Relaxed surfaces of Mn2LiMgGeAs (Pmm2)

Miller indices refer to the conventional cell with roughly a = 4.3 Å, b = 4.3 Å, c = 6.2 Å. A slab's termination, or an adsorbate's site, needn't be the most stable one. Unless it was free, the lattice is the bulk crystal's, which may come from another functional.

A (001) slab (4 As, 4 Ge, 4 Li, 4 Mg and 8 Mn atoms, net moment 0.1 μB), relaxed in r2SCAN with the first 8 atoms held:
24
Lattice="4.2947 0 0 0 8.5652 0 0 0 26.6641" pbc="T T F"
Ge 0 0 11.737
Ge 0 4.283 11.737
Mg 2.147 0 13.323
Li 0 2.141 13.341
Mg 2.147 4.283 13.323
Li 0 6.424 13.341
As 2.147 2.141 14.984
As 2.147 6.424 14.984
Li 0 4.278 8.281
Mg 0 0 8.462
As 2.147 2.081 8.768
As 2.147 6.486 8.771
Mn 0 2.155 10.333
Mn 2.147 4.282 10.273
Mn 0 6.41 10.335
Mn 2.147 0.002 10.352
Mn 0 6.424 16.414
Mn 2.147 0.011 16.508
Mn 0 2.141 16.53
Mn 2.147 4.272 16.509
Ge 0 4.345 17.997
Ge 0 8.503 17.998
Mg 2.147 6.425 18.471
Li 2.147 2.141 18.687

A (100) slab (6 As, 6 Ge, 6 Li, 6 Mg and 12 Mn atoms), relaxed in r2SCAN:
36
Lattice="4.2947 0 0 0 12.3268 0 0 0 27.1678" pbc="T T F"
Ge 0 7.585 7.112
Mg 2.147 9.106 7.226
Mn 2.147 6.305 7.418
Li 0 3.222 9.239
Mn 0 6.201 9.333
Li 0 9.098 9.302
As 2.147 10.842 9.276
As 2.147 4.703 9.357
Mn 0 12.047 9.665
Mn 2.147 0.084 11.431
Ge 0 1.517 11.399
Mg 2.147 3.112 11.441
Mg 2.147 9.22 11.435
Mn 2.147 6.223 11.457
Ge 0 7.631 11.5
Mn 0 0.039 13.552
Li 0 3.089 13.599
As 2.147 4.731 13.607
Mn 0 6.204 13.621
Li 0 9.255 13.574
As 2.147 10.893 13.566
Mn 2.147 0.055 15.719
Ge 0 1.463 15.673
Mg 2.147 3.052 15.734
Mn 2.147 6.25 15.741
Mg 2.147 9.279 15.736
Ge 0 7.683 15.776
Mn 0 5.882 17.505
Mn 0 0.037 17.843
As 2.147 10.866 17.822
Li 0 2.935 17.867
As 2.147 4.677 17.892
Li 0 9.384 17.939
Mn 2.147 0.145 19.759
Mg 2.147 2.944 19.947
Ge 0 1.425 20.062

A (001) slab (4 As, 4 Ge, 4 Li, 4 Mg and 8 Mn atoms, net moment 0.3 μB), relaxed in r2SCAN with the first 12 atoms held:
24
Lattice="6.0651 0 0 0.0172 6.0651 0 0 0 25.0032" pbc="T T F"
Ge 0 0 10.076
Ge 3.041 3.033 10.076
Mg 1.521 1.516 11.662
Li 4.553 1.516 11.68
Li 1.529 4.549 11.68
Mg 4.562 4.549 11.662
As 3.033 0 13.323
As 0.009 3.033 13.323
Mn 1.521 1.516 14.823
Mn 4.553 1.516 14.809
Mn 1.529 4.549 14.809
Mn 4.562 4.549 14.823
As 3.033 0 7.507
As 0.009 3.033 7.508
Mn 1.521 1.516 8.669
Mn 4.553 1.516 8.675
Mn 1.529 4.549 8.675
Mn 4.562 4.549 8.669
Ge 0 0 16.247
Ge 3.041 3.033 16.247
Li 4.891 1.854 17.678
Li 1.191 4.211 17.678
Mg 1.994 1.042 17.771
Mg 4.088 5.024 17.771

A (101) slab (6 As, 6 Ge, 6 Li, 6 Mg and 12 Mn atoms), relaxed in r2SCAN with the first 12 atoms held:
36
Lattice="4.2947 0 0 0 15.0104 0 0 0 23.1396" pbc="T T F"
Mn 2.147 2.65 10.712
Li 0 6.352 10.677
Mn 2.147 10.155 10.712
Li 0 13.858 10.677
Ge 0 3.813 11.52
Ge 0 11.319 11.52
As 2.147 0.197 11.615
As 2.147 7.702 11.615
Mg 2.147 5.116 12.426
Mg 2.147 12.621 12.426
Mn 0 1.417 12.463
Mn 0 8.922 12.463
Li 0 1.362 7.17
Li 0 8.867 7.17
Mn 2.147 5.049 7.512
Mn 2.147 12.554 7.512
Ge 0 6.27 7.952
Ge 0 13.776 7.952
As 2.147 2.608 8.134
As 2.147 10.113 8.134
Mg 2.147 0.071 8.867
Mn 0 3.856 8.931
Mg 2.147 7.576 8.867
Mn 0 11.361 8.931
Li 0 3.883 14.113
Li 0 11.389 14.113
Mn 2.147 0.239 14.206
Mn 2.147 7.744 14.206
Ge 0 1.401 15.109
Ge 0 8.906 15.109
As 2.147 5.255 15.16
As 2.147 12.76 15.16
Mn 0 6.468 15.591
Mn 0 13.973 15.591
Mg 2.147 2.715 15.796
Mg 2.147 10.22 15.796

A (011) slab (6 As, 6 Ge, 6 Li, 6 Mg and 12 Mn atoms), relaxed in r2SCAN with the first 12 atoms held:
36
Lattice="4.2826 0 0 0 15.0243 0 0 0 23.1742" pbc="T T F"
Mg 0 3.642 10.684
Mn 2.141 7.345 10.721
Mg 0 11.154 10.684
Mn 2.141 14.857 10.721
Ge 0 6.171 11.539
Ge 0 13.684 11.539
As 2.141 2.279 11.633
As 2.141 9.792 11.633
Mn 0 1.049 12.491
Li 2.141 4.856 12.455
Mn 0 8.561 12.491
Li 2.141 12.368 12.455
Mg 0 1.207 7.401
Mg 0 8.719 7.401
Mn 2.141 4.889 7.527
Mn 2.141 12.401 7.527
Ge 0 3.705 7.96
Ge 0 11.217 7.96
As 2.141 7.36 8.072
As 2.141 14.872 8.072
Li 2.141 2.411 9.006
Mn 0 6.091 8.983
Li 2.141 9.923 9.006
Mn 0 13.603 8.983
Mg 0 6.103 14.218
Mg 0 13.615 14.218
Mn 2.141 2.219 14.255
Mn 2.141 9.731 14.255
Ge 0 1.046 15.092
Ge 0 8.558 15.092
As 2.141 4.717 15.16
As 2.141 12.229 15.16
Mn 0 3.449 15.615
Mn 0 10.962 15.615
Li 2.141 7.338 16.042
Li 2.141 14.851 16.042
